Relaxed structures from a DFT study of these cases:
- a 2-atom Ir cluster on bare α-MoO3(010)
- a single Ir adatom on bare α-MoO3(010)
- a 3-atom Ir cluster on bare α-MoO3(010)
- a 4-atom Ir cluster on bare α-MoO3(010)
- a 5-atom Ir cluster on bare α-MoO3(010)
- a 6-atom Ir cluster on bare α-MoO3(010)

They can include metastable forms and reference structures, such as a clean host or a free molecule. Learned potentials proposed many of the starting structures, and made any amorphous part.

A slab (IrMo18O54, net moment 1 μB), relaxed in r2SCAN+rVV10 with the first 27 atoms held:
73
Lattice="11.0355 0 0 0 11.7096 0 0 0 24.7" pbc="T T F"
O 2.754 3.767 2
O 6.432 3.767 2
O 10.111 3.767 2
O 2.754 7.671 2
O 6.432 7.671 2
O 10.111 7.671 2
O 2.754 11.574 2
O 6.432 11.574 2
O 10.111 11.574 2
Mo 2.754 3.602 3.657
Mo 6.432 3.602 3.657
Mo 10.111 3.602 3.657
Mo 2.754 7.505 3.657
Mo 6.432 7.505 3.657
Mo 10.111 7.505 3.657
Mo 2.754 11.408 3.657
Mo 6.432 11.408 3.657
Mo 10.111 11.408 3.657
O 2.754 1.868 3.876
O 6.432 1.868 3.876
O 10.111 1.868 3.876
O 2.754 5.771 3.876
O 6.432 5.771 3.876
O 10.111 5.771 3.876
O 2.754 9.674 3.876
O 6.432 9.674 3.876
O 10.111 9.674 3.876
O 0.896 0.001 4.216
O 4.612 0.001 4.216
O 0.916 3.897 4.205
O 4.592 3.897 4.205
O 8.271 3.897 4.189
O 0.915 7.802 4.197
O 4.592 7.802 4.197
O 8.271 7.799 4.201
O 8.271 11.703 4.199
O 2.754 0.043 5.755
O 2.754 3.897 6.02
O 6.422 3.896 6.034
O 10.121 3.896 6.034
O 2.754 7.795 6.03
O 6.421 7.806 6.039
O 10.122 7.807 6.039
O 6.435 11.691 6.104
O 10.108 11.692 6.103
O 8.271 5.907 6.327
O 0.932 1.994 6.365
O 4.575 1.994 6.365
O 8.272 2.043 6.359
O 0.92 5.936 6.364
O 4.588 5.936 6.364
O 0.951 9.844 6.357
O 4.556 9.844 6.357
O 8.272 9.814 6.381
Mo 0.997 0.275 6.549
Mo 4.51 0.275 6.55
Mo 8.271 0.296 6.608
Mo 0.916 4.201 6.558
Mo 4.592 4.2 6.558
Mo 8.271 4.17 6.577
Mo 0.918 8.103 6.571
Mo 4.59 8.103 6.571
Mo 8.272 8.082 6.575
O 0.928 4.001 8.213
O 4.579 4.001 8.213
O 8.272 4.044 8.237
O 0.927 7.948 8.231
O 4.581 7.948 8.231
O 8.272 7.891 8.231
O 8.272 0.15 8.268
Ir 2.754 0.047 8.392
O 0.847 0.105 8.384
O 4.661 0.105 8.384

A slab (IrMo18O54, net moment 1 μB), relaxed in PBEsol with the first 27 atoms held:
73
Lattice="11.0355 0 0 0 11.7096 0 0 0 24.7" pbc="T T F"
O 2.754 3.767 2
O 6.432 3.767 2
O 10.111 3.767 2
O 2.754 7.671 2
O 6.432 7.671 2
O 10.111 7.671 2
O 2.754 11.574 2
O 6.432 11.574 2
O 10.111 11.574 2
Mo 2.754 3.602 3.657
Mo 6.432 3.602 3.657
Mo 10.111 3.602 3.657
Mo 2.754 7.505 3.657
Mo 6.432 7.505 3.657
Mo 10.111 7.505 3.657
Mo 2.754 11.408 3.657
Mo 6.432 11.408 3.657
Mo 10.111 11.408 3.657
O 2.754 1.868 3.876
O 6.432 1.868 3.876
O 10.111 1.868 3.876
O 2.754 5.771 3.876
O 6.432 5.771 3.876
O 10.111 5.771 3.876
O 2.754 9.674 3.876
O 6.432 9.674 3.876
O 10.111 9.674 3.876
O 0.915 3.891 4.2
O 4.592 3.892 4.2
O 8.271 3.893 4.182
O 0.915 7.8 4.192
O 4.593 7.8 4.192
O 8.271 7.797 4.194
O 0.898 11.706 4.217
O 4.61 11.706 4.218
O 8.271 11.699 4.192
O 2.754 0.047 5.753
O 2.754 3.889 6.015
O 6.423 3.893 6.028
O 10.12 3.893 6.028
O 2.754 7.796 6.026
O 6.423 7.802 6.034
O 10.121 7.802 6.033
O 6.435 11.686 6.099
O 10.108 11.687 6.099
O 8.271 5.9 6.333
O 0.923 1.984 6.386
O 4.584 1.984 6.386
O 8.272 2.035 6.363
O 0.92 5.927 6.362
O 4.588 5.926 6.362
O 0.946 9.836 6.379
O 4.562 9.836 6.379
O 8.272 9.807 6.386
Mo 0.995 0.252 6.54
Mo 4.513 0.252 6.54
Mo 0.916 4.183 6.55
Mo 8.271 0.28 6.599
Mo 4.592 4.183 6.55
Mo 8.272 4.154 6.569
Mo 0.918 8.081 6.566
Mo 4.59 8.081 6.567
Mo 8.272 8.067 6.568
O 0.929 3.993 8.211
O 4.578 3.993 8.212
O 8.272 4.027 8.234
O 0.927 7.916 8.23
O 4.581 7.916 8.23
O 8.272 7.876 8.228
O 8.271 0.133 8.264
Ir 2.754 0.016 8.372
O 0.873 0.085 8.393
O 4.635 0.085 8.393

A slab (IrMo18O54, net moment 1 μB), relaxed in rev-vdW-DF2 with the first 27 atoms held:
73
Lattice="11.0355 0 0 0 11.7096 0 0 0 24.7" pbc="T T F"
O 2.754 3.767 2
O 6.432 3.767 2
O 10.111 3.767 2
O 2.754 7.671 2
O 6.432 7.671 2
O 10.111 7.671 2
O 2.754 11.574 2
O 6.432 11.574 2
O 10.111 11.574 2
Mo 2.754 3.602 3.657
Mo 6.432 3.602 3.657
Mo 10.111 3.602 3.657
Mo 2.754 7.505 3.657
Mo 6.432 7.505 3.657
Mo 10.111 7.505 3.657
Mo 2.754 11.408 3.657
Mo 6.432 11.408 3.657
Mo 10.111 11.408 3.657
O 2.754 1.868 3.876
O 6.432 1.868 3.876
O 10.111 1.868 3.876
O 2.754 5.771 3.876
O 6.432 5.771 3.876
O 10.111 5.771 3.876
O 2.754 9.674 3.876
O 6.432 9.674 3.876
O 10.111 9.674 3.876
O 0.897 0 4.231
O 4.611 0 4.231
O 0.915 3.895 4.218
O 4.592 3.896 4.218
O 8.271 3.896 4.202
O 0.915 7.804 4.211
O 4.592 7.804 4.211
O 8.271 7.8 4.213
O 8.271 11.702 4.211
O 2.754 0.029 5.791
O 2.754 3.879 6.059
O 6.423 3.883 6.074
O 10.121 3.883 6.073
O 2.754 7.785 6.07
O 6.423 7.792 6.08
O 10.121 7.793 6.079
O 6.436 11.677 6.145
O 10.106 11.676 6.145
O 0.925 1.982 6.421
O 4.583 1.982 6.421
O 8.271 2.032 6.407
O 0.919 5.921 6.404
O 4.589 5.921 6.405
O 8.271 5.897 6.372
O 0.945 9.831 6.419
O 4.562 9.831 6.419
O 8.272 9.803 6.43
Mo 0.994 0.244 6.593
Mo 4.513 0.244 6.593
Mo 8.272 4.145 6.63
Mo 0.916 4.172 6.611
Mo 4.592 4.172 6.611
Mo 0.918 8.071 6.627
Mo 4.59 8.07 6.627
Mo 8.272 8.057 6.631
Mo 8.271 0.271 6.664
O 8.272 0.136 8.338
O 0.929 3.997 8.282
O 4.579 3.996 8.282
O 8.271 4.033 8.305
O 0.927 7.924 8.3
O 4.581 7.924 8.3
O 8.272 7.878 8.301
Ir 2.753 0.026 8.451
O 0.854 0.094 8.452
O 4.653 0.094 8.453

A slab (Ir2Mo18O54), relaxed in r2SCAN+rVV10 with the first 27 atoms held:
74
Lattice="11.0355 0 0 0 11.7096 0 0 0 24.7" pbc="T T F"
O 2.754 3.767 2
O 6.432 3.767 2
O 10.111 3.767 2
O 2.754 7.671 2
O 6.432 7.671 2
O 10.111 7.671 2
O 2.754 11.574 2
O 6.432 11.574 2
O 10.111 11.574 2
Mo 2.754 3.602 3.657
Mo 6.432 3.602 3.657
Mo 10.111 3.602 3.657
Mo 2.754 7.505 3.657
Mo 6.432 7.505 3.657
Mo 10.111 7.505 3.657
Mo 2.754 11.408 3.657
Mo 6.432 11.408 3.657
Mo 10.111 11.408 3.657
O 2.754 1.868 3.876
O 6.432 1.868 3.876
O 10.111 1.868 3.876
O 2.754 5.771 3.876
O 6.432 5.771 3.876
O 10.111 5.771 3.876
O 2.754 9.674 3.876
O 6.432 9.674 3.876
O 10.111 9.674 3.876
O 0.916 3.895 4.214
O 4.589 3.862 4.193
O 8.272 3.892 4.208
O 0.895 7.805 4.226
O 8.274 7.8 4.205
O 4.609 7.861 4.175
O 0.916 11.7 4.212
O 4.593 11.698 4.219
O 8.274 11.701 4.194
O 4.589 5.965 5.798
O 2.741 7.816 5.774
O 2.759 11.681 6.026
O 6.426 11.683 6.04
O 10.126 11.707 6.034
O 2.774 3.917 6.082
O 6.402 3.934 6.052
O 10.118 3.881 6.052
O 6.449 7.759 6.123
O 10.113 7.786 6.09
O 8.255 2.005 6.332
O 0.946 2.031 6.368
O 0.921 5.927 6.376
O 8.297 5.904 6.38
O 4.591 9.677 6.445
O 0.949 9.784 6.378
O 8.277 9.841 6.367
O 4.592 2.02 6.45
Mo 4.584 4.343 6.537
Mo 0.977 8.065 6.54
Mo 0.926 0.294 6.554
Mo 4.596 0.291 6.583
Mo 8.268 0.265 6.576
Mo 0.907 4.186 6.591
Mo 8.262 4.174 6.581
Mo 4.503 7.94 6.57
Mo 8.266 8.095 6.61
O 4.582 0.034 8.232
O 0.927 0.087 8.21
O 8.277 0.137 8.237
O 8.248 3.995 8.24
O 0.892 4.033 8.252
O 8.276 7.938 8.271
O 4.689 4.03 8.362
Ir 4.514 5.918 8.444
Ir 2.714 7.696 8.435
O 0.839 7.936 8.386
O 4.659 7.872 8.559

A slab (Ir2Mo18O54, net moment 2 μB), relaxed in r2SCAN+rVV10 with the first 27 atoms held:
74
Lattice="11.0355 0 0 0 11.7096 0 0 0 24.7" pbc="T T F"
O 2.754 3.767 2
O 6.432 3.767 2
O 10.111 3.767 2
O 2.754 7.671 2
O 6.432 7.671 2
O 10.111 7.671 2
O 2.754 11.574 2
O 6.432 11.574 2
O 10.111 11.574 2
Mo 2.754 3.602 3.657
Mo 6.432 3.602 3.657
Mo 10.111 3.602 3.657
Mo 2.754 7.505 3.657
Mo 6.432 7.505 3.657
Mo 10.111 7.505 3.657
Mo 2.754 11.408 3.657
Mo 6.432 11.408 3.657
Mo 10.111 11.408 3.657
O 2.754 1.868 3.876
O 6.432 1.868 3.876
O 10.111 1.868 3.876
O 2.754 5.771 3.876
O 6.432 5.771 3.876
O 10.111 5.771 3.876
O 2.754 9.674 3.876
O 6.432 9.674 3.876
O 10.111 9.674 3.876
O 4.586 3.895 4.17
O 8.278 3.896 4.17
O 0.915 7.776 4.211
O 4.589 7.799 4.187
O 8.275 7.8 4.185
O 0.915 11.69 4.235
O 4.588 11.705 4.179
O 8.276 11.706 4.178
O 0.915 3.911 4.264
O 2.769 0.007 6.014
O 6.433 0.007 6.017
O 10.094 0.01 6.012
O 2.777 3.925 5.993
O 6.433 3.899 6.017
O 10.087 3.922 5.994
O 2.757 7.798 6.038
O 6.434 7.812 6.017
O 10.107 7.796 6.036
O 0.915 2.014 6.296
O 4.603 2.024 6.349
O 8.266 2.029 6.349
O 4.618 5.922 6.359
O 8.253 5.925 6.356
O 0.913 9.783 6.353
O 4.602 9.826 6.355
O 8.27 9.829 6.352
Mo 0.913 0.047 6.549
Mo 0.914 4.122 6.454
O 0.914 5.865 6.491
Mo 4.591 0.274 6.571
Mo 8.271 0.28 6.569
Mo 4.599 4.173 6.575
Mo 8.263 4.179 6.574
Mo 0.914 8.007 6.605
Mo 4.594 8.077 6.576
Mo 8.27 8.084 6.573
O 4.571 0.128 8.233
O 8.292 0.131 8.232
O 0.915 3.724 8.195
O 4.567 4.016 8.237
O 8.296 4.023 8.235
O 4.593 7.929 8.237
O 8.272 7.934 8.235
Ir 0.918 1.739 8.291
O 0.917 7.906 8.266
O 0.915 11.44 8.336
Ir 0.918 1.519 10.635

A slab (Ir2Mo18O54, net moment 3.9 μB), relaxed in r2SCAN+rVV10 with the first 27 atoms held:
74
Lattice="11.0355 0 0 0 11.7096 0 0 0 24.7" pbc="T T F"
O 2.754 3.767 2
O 6.432 3.767 2
O 10.111 3.767 2
O 2.754 7.671 2
O 6.432 7.671 2
O 10.111 7.671 2
O 2.754 11.574 2
O 6.432 11.574 2
O 10.111 11.574 2
Mo 2.754 3.602 3.657
Mo 6.432 3.602 3.657
Mo 10.111 3.602 3.657
Mo 2.754 7.505 3.657
Mo 6.432 7.505 3.657
Mo 10.111 7.505 3.657
Mo 2.754 11.408 3.657
Mo 6.432 11.408 3.657
Mo 10.111 11.408 3.657
O 2.754 1.868 3.876
O 6.432 1.868 3.876
O 10.111 1.868 3.876
O 2.754 5.771 3.876
O 6.432 5.771 3.876
O 10.111 5.771 3.876
O 2.754 9.674 3.876
O 6.432 9.674 3.876
O 10.111 9.674 3.876
O 4.583 3.889 4.169
O 8.281 3.891 4.166
O 0.915 7.784 4.22
O 4.585 7.798 4.174
O 8.279 7.801 4.17
O 4.581 11.7 4.163
O 8.283 11.701 4.163
O 0.915 3.863 4.287
O 0.914 11.706 4.284
O 6.433 0.021 6.009
O 2.767 3.923 5.993
O 6.436 3.885 6.01
O 10.097 3.912 5.99
O 2.776 7.809 6.038
O 6.437 7.821 5.985
O 10.086 7.817 6.026
O 2.763 11.698 6.007
O 10.1 11.703 6.007
O 4.596 1.998 6.342
O 8.278 2.005 6.344
O 0.914 5.85 6.437
O 4.629 5.899 6.364
O 8.249 5.904 6.357
O 0.912 9.764 6.427
O 4.617 9.832 6.359
O 8.259 9.842 6.357
Mo 0.913 4.052 6.479
Mo 0.91 11.551 6.484
Mo 4.591 0.235 6.579
Mo 8.264 0.247 6.578
O 0.918 1.97 6.632
Mo 4.596 4.141 6.573
Mo 8.264 4.154 6.57
Mo 0.912 7.799 6.622
Mo 4.592 8.058 6.57
Mo 8.27 8.074 6.564
O 4.553 0.114 8.244
O 8.299 0.12 8.242
O 4.549 3.988 8.236
O 8.31 4 8.233
O 4.586 7.912 8.231
O 8.278 7.922 8.226
O 0.918 0.047 8.251
O 0.922 3.89 8.255
O 0.913 7.839 8.28
Ir 0.924 1.969 8.666
Ir 0.935 1.964 10.945

A slab (Ir2Mo18O54, net moment 2 μB), relaxed in r2SCAN+rVV10 with the first 27 atoms held:
74
Lattice="11.0355 0 0 0 11.7096 0 0 0 24.7" pbc="T T F"
O 2.754 3.767 2
O 6.432 3.767 2
O 10.111 3.767 2
O 2.754 7.671 2
O 6.432 7.671 2
O 10.111 7.671 2
O 2.754 11.574 2
O 6.432 11.574 2
O 10.111 11.574 2
Mo 2.754 3.602 3.657
Mo 6.432 3.602 3.657
Mo 10.111 3.602 3.657
Mo 2.754 7.505 3.657
Mo 6.432 7.505 3.657
Mo 10.111 7.505 3.657
Mo 2.754 11.408 3.657
Mo 6.432 11.408 3.657
Mo 10.111 11.408 3.657
O 2.754 1.868 3.876
O 6.432 1.868 3.876
O 10.111 1.868 3.876
O 2.754 5.771 3.876
O 6.432 5.771 3.876
O 10.111 5.771 3.876
O 2.754 9.674 3.876
O 6.432 9.674 3.876
O 10.111 9.674 3.876
O 0.896 0.024 4.206
O 4.611 0.024 4.206
O 0.917 3.89 4.234
O 4.59 3.89 4.234
O 8.271 3.893 4.207
O 0.899 7.782 4.202
O 4.609 7.782 4.202
O 8.271 7.796 4.213
O 8.271 11.706 4.193
O 2.753 0.063 5.742
O 2.754 7.788 5.805
O 2.754 3.894 6.059
O 6.396 3.902 6.072
O 10.147 3.902 6.071
O 6.423 7.788 6.107
O 10.12 7.788 6.107
O 0.923 9.807 6.096
O 4.584 9.808 6.096
O 6.431 11.704 6.07
O 10.112 11.705 6.07
O 8.271 2.039 6.34
O 8.271 5.888 6.361
O 8.271 9.826 6.384
O 0.966 5.964 6.503
O 4.541 5.965 6.504
Mo 0.977 8.134 6.532
Mo 4.531 8.134 6.533
Mo 0.992 0.206 6.552
Mo 4.515 0.206 6.552
Mo 8.271 0.288 6.588
O 0.966 1.94 6.562
O 4.541 1.94 6.561
Mo 0.924 4.21 6.618
Mo 4.583 4.21 6.618
Mo 8.271 4.156 6.595
Mo 8.272 8.09 6.61
O 8.271 0.153 8.249
O 0.94 3.993 8.271
O 4.566 3.992 8.271
O 8.271 4.013 8.255
O 8.272 7.915 8.268
O 0.807 8.289 8.338
O 4.701 8.29 8.339
Ir 2.754 11.088 8.31
O 0.83 11.442 8.314
O 4.677 11.442 8.314
Ir 2.754 8.57 8.385

A slab (Ir2Mo18O54), relaxed in r2SCAN+rVV10 with the first 27 atoms held:
74
Lattice="11.0355 0 0 0 11.7096 0 0 0 24.7" pbc="T T F"
O 2.754 3.767 2
O 6.432 3.767 2
O 10.111 3.767 2
O 2.754 7.671 2
O 6.432 7.671 2
O 10.111 7.671 2
O 2.754 11.574 2
O 6.432 11.574 2
O 10.111 11.574 2
Mo 2.754 3.602 3.657
Mo 6.432 3.602 3.657
Mo 10.111 3.602 3.657
Mo 2.754 7.505 3.657
Mo 6.432 7.505 3.657
Mo 10.111 7.505 3.657
Mo 2.754 11.408 3.657
Mo 6.432 11.408 3.657
Mo 10.111 11.408 3.657
O 2.754 1.868 3.876
O 6.432 1.868 3.876
O 10.111 1.868 3.876
O 2.754 5.771 3.876
O 6.432 5.771 3.876
O 10.111 5.771 3.876
O 2.754 9.674 3.876
O 6.432 9.674 3.876
O 10.111 9.674 3.876
O 0.91 3.872 4.207
O 4.593 3.897 4.173
O 8.278 3.894 4.195
O 0.904 7.788 4.165
O 4.604 7.794 4.171
O 4.579 11.699 4.186
O 8.278 11.676 4.163
O 8.269 7.782 4.302
O 0.926 11.704 4.273
O 10.128 0.107 5.962
O 2.777 3.905 6.003
O 6.404 3.88 6.016
O 10.112 7.659 6.005
O 6.421 7.848 6.048
O 2.751 7.896 5.998
O 6.422 11.627 5.996
O 10.121 3.918 6.086
O 2.748 11.64 6.069
O 8.261 1.964 6.274
O 0.981 5.884 6.3
O 4.585 1.956 6.354
O 8.194 5.815 6.446
O 4.586 5.94 6.357
O 0.678 9.75 6.428
O 4.592 9.825 6.37
Mo 0.965 0.228 6.546
O 0.997 1.988 6.519
Mo 8.267 7.628 6.5
O 8.425 9.789 6.517
Mo 4.618 0.213 6.602
Mo 8.268 3.855 6.602
Mo 0.928 4.069 6.606
Mo 4.592 4.17 6.561
Mo 0.917 7.767 6.592
Mo 4.576 8.058 6.591
Mo 8.188 0.152 6.701
Ir 10.079 10.276 7.493
O 4.587 4.003 8.22
O 0.726 11.578 8.24
O 4.64 0.095 8.265
O 7.828 0.364 8.317
O 8.28 3.832 8.264
O 0.922 4.062 8.268
O 0.965 7.702 8.256
O 8.455 7.85 8.268
O 4.557 7.913 8.252
Ir 9.323 9.098 9.325

A slab (Ir2Mo18O54, net moment 2 μB), relaxed in PBEsol with the first 27 atoms held:
74
Lattice="11.0355 0 0 0 11.7096 0 0 0 24.7" pbc="T T F"
O 2.754 3.767 2
O 6.432 3.767 2
O 10.111 3.767 2
O 2.754 7.671 2
O 6.432 7.671 2
O 10.111 7.671 2
O 2.754 11.574 2
O 6.432 11.574 2
O 10.111 11.574 2
Mo 2.754 3.602 3.657
Mo 6.432 3.602 3.657
Mo 10.111 3.602 3.657
Mo 2.754 7.505 3.657
Mo 6.432 7.505 3.657
Mo 10.111 7.505 3.657
Mo 2.754 11.408 3.657
Mo 6.432 11.408 3.657
Mo 10.111 11.408 3.657
O 2.754 1.868 3.876
O 6.432 1.868 3.876
O 10.111 1.868 3.876
O 2.754 5.771 3.876
O 6.432 5.771 3.876
O 10.111 5.771 3.876
O 2.754 9.674 3.876
O 6.432 9.674 3.876
O 10.111 9.674 3.876
O 0.898 0.011 4.212
O 4.61 0.011 4.212
O 0.917 3.886 4.224
O 4.59 3.886 4.224
O 8.271 3.889 4.196
O 0.9 7.778 4.205
O 4.608 7.778 4.205
O 8.271 7.792 4.202
O 8.271 11.701 4.188
O 2.754 0.051 5.742
O 2.754 7.808 5.796
O 2.754 3.9 6.049
O 6.429 0.003 6.072
O 10.115 0.003 6.072
O 6.396 3.905 6.067
O 10.147 3.906 6.067
O 6.426 7.789 6.101
O 10.117 7.789 6.101
O 0.907 9.798 6.153
O 4.6 9.799 6.152
O 8.271 2.035 6.35
O 8.272 5.882 6.369
O 8.271 9.822 6.391
Mo 0.989 0.179 6.539
Mo 4.518 0.179 6.54
O 0.96 5.959 6.511
O 4.548 5.959 6.511
Mo 0.974 8.088 6.525
Mo 4.534 8.088 6.526
Mo 8.271 0.27 6.585
O 0.968 1.925 6.561
O 4.54 1.925 6.561
Mo 8.272 4.137 6.592
Mo 0.925 4.184 6.615
Mo 4.582 4.185 6.615
Mo 8.272 8.072 6.604
O 8.271 0.144 8.251
O 0.95 3.969 8.272
O 4.558 3.969 8.272
O 8.272 3.995 8.257
O 8.272 7.904 8.268
Ir 2.753 11.017 8.293
O 0.881 11.455 8.342
O 4.626 11.454 8.342
O 0.849 8.215 8.36
O 4.659 8.216 8.36
Ir 2.754 8.572 8.372

A slab (Ir2Mo18O54, net moment 2 μB), relaxed in rev-vdW-DF2 with the first 27 atoms held:
74
Lattice="11.0355 0 0 0 11.7096 0 0 0 24.7" pbc="T T F"
O 2.754 3.767 2
O 6.432 3.767 2
O 10.111 3.767 2
O 2.754 7.671 2
O 6.432 7.671 2
O 10.111 7.671 2
O 2.754 11.574 2
O 6.432 11.574 2
O 10.111 11.574 2
Mo 2.754 3.602 3.657
Mo 6.432 3.602 3.657
Mo 10.111 3.602 3.657
Mo 2.754 7.505 3.657
Mo 6.432 7.505 3.657
Mo 10.111 7.505 3.657
Mo 2.754 11.408 3.657
Mo 6.432 11.408 3.657
Mo 10.111 11.408 3.657
O 2.754 1.868 3.876
O 6.432 1.868 3.876
O 10.111 1.868 3.876
O 2.754 5.771 3.876
O 6.432 5.771 3.876
O 10.111 5.771 3.876
O 2.754 9.674 3.876
O 6.432 9.674 3.876
O 10.111 9.674 3.876
O 0.897 0.02 4.223
O 4.611 0.02 4.223
O 0.917 3.889 4.24
O 4.591 3.889 4.24
O 8.271 3.892 4.22
O 0.899 7.783 4.22
O 4.609 7.783 4.22
O 8.271 7.797 4.221
O 8.271 11.704 4.207
O 2.754 0.039 5.78
O 2.754 7.794 5.831
O 2.754 3.882 6.101
O 6.393 3.892 6.122
O 10.15 3.892 6.122
O 6.426 7.774 6.146
O 10.117 7.774 6.146
O 6.431 11.702 6.113
O 10.113 11.702 6.113
O 0.911 9.796 6.173
O 4.597 9.796 6.173
O 8.271 2.033 6.39
O 8.271 5.876 6.413
O 8.272 9.816 6.435
Mo 0.987 0.175 6.596
Mo 4.52 0.174 6.596
Mo 8.271 0.263 6.645
O 0.967 1.928 6.607
O 4.54 1.928 6.607
O 0.968 5.949 6.559
O 4.54 5.949 6.559
Mo 0.973 8.088 6.578
Mo 4.535 8.088 6.579
Mo 8.271 4.128 6.658
Mo 0.926 4.173 6.684
Mo 4.581 4.173 6.684
Mo 8.272 8.063 6.668
O 8.272 0.145 8.32
O 8.272 4.001 8.332
O 8.272 7.905 8.341
O 0.95 3.979 8.352
O 4.558 3.979 8.353
O 0.816 8.23 8.408
O 4.691 8.23 8.409
Ir 2.753 8.544 8.448
Ir 2.754 11.043 8.378
O 0.848 11.45 8.394
O 4.659 11.45 8.395

A slab (Ir2Mo18O54), relaxed in PBEsol with the first 27 atoms held:
74
Lattice="11.0355 0 0 0 11.7096 0 0 0 24.7" pbc="T T F"
O 2.754 3.767 2
O 6.432 3.767 2
O 10.111 3.767 2
O 2.754 7.671 2
O 6.432 7.671 2
O 10.111 7.671 2
O 2.754 11.574 2
O 6.432 11.574 2
O 10.111 11.574 2
Mo 2.754 3.602 3.657
Mo 6.432 3.602 3.657
Mo 10.111 3.602 3.657
Mo 2.754 7.505 3.657
Mo 6.432 7.505 3.657
Mo 10.111 7.505 3.657
Mo 2.754 11.408 3.657
Mo 6.432 11.408 3.657
Mo 10.111 11.408 3.657
O 2.754 1.868 3.876
O 6.432 1.868 3.876
O 10.111 1.868 3.876
O 2.754 5.771 3.876
O 6.432 5.771 3.876
O 10.111 5.771 3.876
O 2.754 9.674 3.876
O 6.432 9.674 3.876
O 10.111 9.674 3.876
O 0.91 3.869 4.202
O 4.593 3.892 4.17
O 8.278 3.89 4.189
O 0.905 7.782 4.154
O 4.605 7.789 4.165
O 4.578 11.694 4.179
O 8.278 11.677 4.151
O 8.268 7.782 4.304
O 0.926 11.704 4.276
O 10.119 0.106 5.946
O 2.771 3.9 6.005
O 6.411 3.888 6.017
O 10.12 7.659 5.988
O 2.747 7.892 5.995
O 6.426 11.628 5.995
O 10.122 3.916 6.081
O 6.421 7.849 6.053
O 2.747 11.644 6.074
O 8.258 1.966 6.303
O 0.98 5.878 6.322
O 4.591 1.949 6.363
O 4.583 5.93 6.364
O 0.679 9.751 6.405
O 4.59 9.819 6.383
Mo 0.96 0.212 6.535
O 0.987 1.979 6.538
O 8.204 5.818 6.454
Mo 8.272 7.642 6.483
O 8.437 9.788 6.507
Mo 4.615 0.191 6.601
Mo 8.268 3.87 6.597
Mo 0.929 4.053 6.602
Mo 4.592 4.147 6.557
Mo 0.916 7.761 6.577
Mo 4.576 8.035 6.587
Mo 8.187 0.151 6.691
Ir 10.093 10.287 7.469
O 4.587 3.987 8.221
O 0.945 7.723 8.249
O 0.692 11.542 8.238
O 4.639 0.082 8.269
O 7.852 0.323 8.324
O 8.281 3.845 8.264
O 0.923 4.041 8.269
O 4.554 7.892 8.252
O 8.482 7.878 8.257
Ir 9.36 9.102 9.305

A slab (Ir2Mo18O54), relaxed in rev-vdW-DF2 with the first 27 atoms held:
74
Lattice="11.0355 0 0 0 11.7096 0 0 0 24.7" pbc="T T F"
O 2.754 3.767 2
O 6.432 3.767 2
O 10.111 3.767 2
O 2.754 7.671 2
O 6.432 7.671 2
O 10.111 7.671 2
O 2.754 11.574 2
O 6.432 11.574 2
O 10.111 11.574 2
Mo 2.754 3.602 3.657
Mo 6.432 3.602 3.657
Mo 10.111 3.602 3.657
Mo 2.754 7.505 3.657
Mo 6.432 7.505 3.657
Mo 10.111 7.505 3.657
Mo 2.754 11.408 3.657
Mo 6.432 11.408 3.657
Mo 10.111 11.408 3.657
O 2.754 1.868 3.876
O 6.432 1.868 3.876
O 10.111 1.868 3.876
O 2.754 5.771 3.876
O 6.432 5.771 3.876
O 10.111 5.771 3.876
O 2.754 9.674 3.876
O 6.432 9.674 3.876
O 10.111 9.674 3.876
O 0.91 3.872 4.219
O 4.593 3.897 4.188
O 8.277 3.896 4.209
O 0.905 7.788 4.175
O 4.605 7.793 4.181
O 4.58 11.698 4.197
O 8.278 11.679 4.174
O 8.268 7.784 4.325
O 0.924 11.707 4.284
O 10.122 0.086 6.003
O 2.772 3.887 6.049
O 10.119 7.654 6.026
O 2.749 7.889 6.034
O 6.422 11.617 6.036
O 6.409 3.877 6.056
O 10.122 3.907 6.124
O 6.423 7.848 6.09
O 2.745 11.631 6.105
O 8.26 1.959 6.311
O 0.981 5.869 6.341
O 4.59 1.945 6.404
O 4.583 5.927 6.404
O 4.591 9.812 6.429
O 8.204 5.811 6.497
Mo 8.271 7.638 6.535
O 0.686 9.746 6.456
Mo 0.961 0.195 6.609
O 0.985 1.974 6.592
Mo 8.267 3.858 6.649
Mo 4.592 4.134 6.617
Mo 0.922 7.752 6.629
O 8.431 9.787 6.568
Mo 8.178 0.15 6.747
Mo 4.608 0.179 6.66
Mo 0.929 4.042 6.664
Mo 4.577 8.021 6.651
Ir 10.091 10.277 7.556
O 4.623 0.083 8.336
O 8.275 3.82 8.325
O 4.589 3.988 8.29
O 0.922 4.062 8.339
O 0.964 7.698 8.308
O 4.558 7.889 8.325
O 8.466 7.857 8.322
O 0.753 11.543 8.326
O 7.83 0.362 8.38
Ir 9.324 9.096 9.4
